Relaxed surfaces of Sc3As2 (Pnma)

Miller indices refer to the conventional cell with roughly a = 10.4 Å, b = 3.8 Å, c = 10.4 Å. A slab's termination, or an adsorbate's site, needn't be the most stable one. Unless it was free, the lattice is the bulk crystal's, which may come from another functional.

A (100) slab (8 As and 12 Sc atoms, net moment 1.1 μB), relaxed in r2SCAN:
20
Lattice="3.827 0 0 0 10.3172 0 0 0 24.7828" pbc="T T F"
Sc 2.87 8.415 7.584
As 0.957 10.174 8.035
Sc 0.957 5.803 8.398
Sc 2.87 1.349 9.256
As 0.957 3.33 9.57
As 2.87 6.978 9.893
Sc 0.957 8.908 10.431
Sc 2.87 4.489 11.056
As 2.87 0.06 11.761
Sc 0.957 2.081 12.063
Sc 2.87 7.239 12.719
As 0.957 5.218 13.022
Sc 0.957 9.648 13.727
Sc 2.87 3.749 14.352
As 0.957 1.819 14.89
As 2.87 8.489 15.213
Sc 0.957 6.508 15.527
Sc 2.87 0.645 16.385
As 2.87 5.016 16.748
Sc 0.957 3.256 17.198

A (013) slab (40 As and 60 Sc atoms, net moment 21.6 μB), relaxed in r2SCAN:
100
Lattice="10.4187 0 0 0 15.4355 0 0 0 26.3521" pbc="T T F"
As 0.047 0.027 7.401
As 5.162 7.744 7.401
As 8.638 4.894 7.45
As 6.99 12.612 7.45
Sc 9.956 2.6 7.903
Sc 3.848 5.48 7.94
Sc 7.841 7.432 7.855
Sc 5.672 10.318 7.903
Sc 1.361 13.198 7.94
Sc 7.788 15.149 7.855
Sc 6.76 3.081 8.242
Sc 8.868 10.799 8.242
As 5.219 0.89 8.375
As 10.409 8.608 8.375
Sc 2.395 0.696 8.547
Sc 0.48 5.905 8.543
Sc 2.815 8.413 8.547
Sc 4.729 13.623 8.543
As 1.983 3.565 8.657
As 3.227 11.283 8.657
As 5.397 4.791 9.975
As 10.231 12.509 9.975
As 8.53 2.179 10.137
As 7.098 9.897 10.137
Sc 5.68 7.52 10.243
Sc 9.948 15.238 10.243
Sc 8.093 4.988 10.273
Sc 7.535 12.705 10.273
Sc 3.951 2.556 10.365
Sc 1.259 10.273 10.365
Sc 6.577 0.27 10.721
Sc 9.051 7.988 10.721
Sc 2.915 5.608 10.96
Sc 2.294 13.325 10.96
Sc 0.541 3.084 11.068
Sc 4.668 10.802 11.068
As 0.154 5.793 11.197
As 5.055 13.511 11.197
As 1.965 0.723 11.276
As 3.245 8.44 11.276
As 5.381 1.933 12.573
As 7.145 7.027 12.581
As 10.247 9.651 12.573
As 8.483 14.744 12.581
Sc 5.709 4.663 12.76
Sc 9.919 12.381 12.76
Sc 8.11 2.099 12.872
Sc 7.518 9.817 12.872
Sc 1.333 7.442 13.003
Sc 3.876 15.16 13.003
Sc 9.086 5.147 13.349
Sc 6.542 12.865 13.349
Sc 2.901 2.772 13.48
Sc 2.309 10.49 13.48
Sc 0.5 0.208 13.592
Sc 4.71 7.926 13.592
As 0.172 2.938 13.78
As 3.274 5.562 13.772
As 5.038 10.656 13.78
As 1.935 13.28 13.772
As 7.174 4.149 15.076
As 8.454 11.866 15.076
As 10.265 6.796 15.155
As 5.363 14.514 15.155
Sc 5.75 1.787 15.284
Sc 9.878 9.505 15.284
Sc 7.504 6.982 15.393
Sc 8.124 14.699 15.393
Sc 1.368 4.601 15.631
Sc 3.842 12.319 15.631
Sc 9.16 2.316 15.987
Sc 6.468 10.033 15.987
Sc 4.738 5.069 16.109
Sc 2.326 7.602 16.079
Sc 0.471 12.787 16.109
Sc 2.883 15.319 16.079
As 3.32 2.692 16.215
As 1.889 10.41 16.215
As 0.187 0.08 16.377
As 5.022 7.798 16.377
As 7.192 1.307 17.695
As 8.436 9.024 17.695
Sc 7.604 4.176 17.805
Sc 9.939 6.684 17.809
Sc 8.024 11.893 17.805
Sc 5.689 14.402 17.809
As 0.01 3.981 17.977
As 5.199 11.699 17.977
Sc 1.55 1.79 18.11
Sc 3.659 9.508 18.11
Sc 4.747 2.272 18.449
Sc 6.57 7.109 18.412
Sc 0.462 9.989 18.449
Sc 9.058 14.827 18.412
Sc 2.578 5.157 18.497
Sc 2.631 12.875 18.497
As 1.781 7.695 18.902
As 3.429 15.413 18.902
As 5.256 4.845 18.952
As 10.372 12.562 18.952

A (001) slab (16 As and 24 Sc atoms, net moment 6.4 μB), relaxed in r2SCAN:
40
Lattice="3.827 0 0 0 10.4187 0 0 0 35.6133" pbc="T T F"
As 0.957 3.195 7.756
Sc 2.87 1.402 8.119
Sc 2.87 4.689 8.898
As 0.957 10.277 9.26
Sc 0.957 7.639 9.688
Sc 0.957 2.329 10.552
As 0.957 5.085 10.842
Sc 2.87 9.924 11.197
Sc 2.87 6.569 11.997
As 2.87 1.935 12.603
As 0.957 8.494 12.675
Sc 0.957 3.867 13.308
Sc 0.957 0.503 14.021
As 2.87 5.351 14.486
Sc 2.87 8.079 14.75
Sc 2.87 2.877 15.721
As 2.87 0.142 15.965
Sc 0.957 5.703 16.433
Sc 0.957 9.084 17.151
As 0.957 3.263 17.771
As 2.87 7.155 17.842
Sc 2.87 1.335 18.462
Sc 2.87 4.716 19.181
As 0.957 10.277 19.649
Sc 0.957 7.542 19.892
Sc 0.957 2.34 20.864
As 0.957 5.068 21.128
Sc 2.87 9.916 21.592
Sc 2.87 6.552 22.305
As 2.87 1.924 22.938
As 0.957 8.484 23.01
Sc 0.957 3.85 23.616
Sc 0.957 0.495 24.417
As 2.87 5.334 24.771
Sc 2.87 8.089 25.061
Sc 2.87 2.78 25.926
As 2.87 0.142 26.353
Sc 0.957 5.73 26.715
Sc 0.957 9.017 27.495
As 2.87 7.224 27.857

A (201) slab (24 As and 36 Sc atoms, net moment 13.8 μB), relaxed in r2SCAN:
60
Lattice="3.827 0 0 0 23.1155 0 0 0 28.4937" pbc="T T F"
Sc 2.87 0.92 7.923
As 0.957 11.876 7.989
As 0.957 8.073 8.149
Sc 2.87 10.013 8.516
As 0.957 22.322 8.513
Sc 2.87 6.304 8.604
Sc 2.87 13.594 8.632
Sc 0.957 19.587 8.637
As 2.87 3.31 9.019
Sc 2.87 16.91 8.972
As 0.957 15.223 9.995
Sc 0.957 1.478 10.34
As 2.87 19.191 10.438
Sc 2.87 21.959 10.411
Sc 0.957 4.558 10.537
Sc 0.957 12.068 10.707
Sc 0.957 8.169 10.873
As 2.87 6.288 11.348
As 2.87 10.111 11.349
Sc 0.957 17.566 11.645
Sc 2.87 14.689 11.958
As 0.957 22.236 12.462
As 0.957 2.903 12.71
Sc 2.87 20.211 13.008
Sc 2.87 1.005 13.243
As 0.957 13.128 13.227
Sc 0.957 10.351 13.406
Sc 2.87 4.617 13.531
As 2.87 16.994 13.561
Sc 2.87 7.756 13.683
Sc 0.957 15.36 14.811
As 0.957 6.122 14.933
Sc 0.957 18.499 14.963
Sc 2.87 12.764 15.088
As 2.87 9.988 15.267
Sc 0.957 22.111 15.251
Sc 0.957 2.905 15.486
As 2.87 20.213 15.784
As 2.87 0.88 16.031
Sc 0.957 8.427 16.536
Sc 2.87 5.55 16.848
As 0.957 13.005 17.145
As 0.957 16.828 17.145
Sc 2.87 14.946 17.621
Sc 2.87 11.048 17.787
Sc 2.87 18.557 17.957
Sc 0.957 1.156 18.082
As 0.957 3.925 18.056
Sc 2.87 21.637 18.154
As 2.87 7.893 18.499
Sc 0.957 6.206 19.521
As 0.957 19.806 19.475
Sc 2.87 3.528 19.856
Sc 0.957 9.521 19.862
Sc 0.957 16.811 19.89
As 2.87 0.793 19.981
Sc 0.957 13.102 19.977
As 2.87 15.042 20.344
As 2.87 11.24 20.505
Sc 0.957 22.195 20.571

A (301) slab (32 As and 48 Sc atoms, net moment 15.1 μB), relaxed in r2SCAN with the first 40 atoms held:
80
Lattice="3.827 0 0 0 32.6581 0 0 0 29.9257" pbc="T T F"
Sc 2.87 22.266 11.985
Sc 0.957 24.869 12.162
Sc 2.87 4.695 12.403
Sc 2.87 14.868 12.542
Sc 0.957 17.79 12.601
Sc 0.957 27.963 12.74
Sc 2.87 7.789 12.981
Sc 0.957 10.392 13.158
As 0.957 13.136 13.497
Sc 0.957 31.513 13.479
As 2.87 29.555 13.765
As 0.957 5.968 14.008
As 0.957 22.222 14.033
Sc 0.957 2.729 14.119
Sc 2.87 20.151 14.316
As 2.87 0.658 14.402
As 2.87 16.912 14.427
As 0.957 25.983 14.669
As 2.87 9.744 14.937
Sc 2.87 24.025 14.956
Sc 2.87 12.488 15.277
Sc 0.957 15.091 15.454
Sc 2.87 27.575 15.695
Sc 2.87 5.09 15.833
Sc 0.957 8.012 15.893
Sc 0.957 18.185 16.031
Sc 2.87 30.669 16.272
Sc 0.957 0.614 16.449
As 0.957 3.358 16.789
Sc 0.957 21.735 16.77
As 2.87 19.777 17.057
As 0.957 12.444 17.324
As 0.957 28.848 17.299
Sc 0.957 25.609 17.41
Sc 2.87 10.373 17.607
As 2.87 7.134 17.718
As 2.87 23.538 17.693
As 0.957 16.205 17.961
Sc 2.87 14.247 18.247
As 2.87 32.624 18.229
As 0.957 9.057 7.621
Sc 2.87 7.273 7.835
As 0.957 12.79 8.104
Sc 2.87 10.876 8.323
Sc 2.87 14.368 9.025
Sc 0.957 5.053 9.478
Sc 2.87 24.641 9.707
Sc 2.87 17.485 9.845
Sc 0.957 20.17 9.88
As 0.957 22.867 10.128
Sc 0.957 8.621 10.313
As 2.87 6.631 10.446
As 0.957 15.691 10.678
Sc 0.957 12.523 10.82
As 0.957 31.885 10.821
As 2.87 10.467 11.112
As 2.87 26.873 11.1
Sc 2.87 30.04 11.062
As 0.957 3.078 11.346
Sc 2.87 1.073 11.599
As 2.87 19.534 11.617
Sc 2.87 2.675 18.573
Sc 0.957 5.348 18.648
Sc 2.87 17.814 19.013
Sc 2.87 27.893 19.033
Sc 0.957 30.894 19.211
Sc 0.957 8.521 19.376
Sc 2.87 20.865 19.569
Sc 0.957 23.52 19.779
Sc 0.957 12.041 20.149
As 0.957 26.245 20.146
As 2.87 10.107 20.315
As 0.957 18.896 20.648
Sc 0.957 15.743 20.671
As 2.87 13.905 20.906
As 2.87 29.891 20.867
As 2.87 22.91 21.617
Sc 2.87 25.629 21.926
Sc 0.957 28.36 21.855
Sc 0.957 21.141 22.021
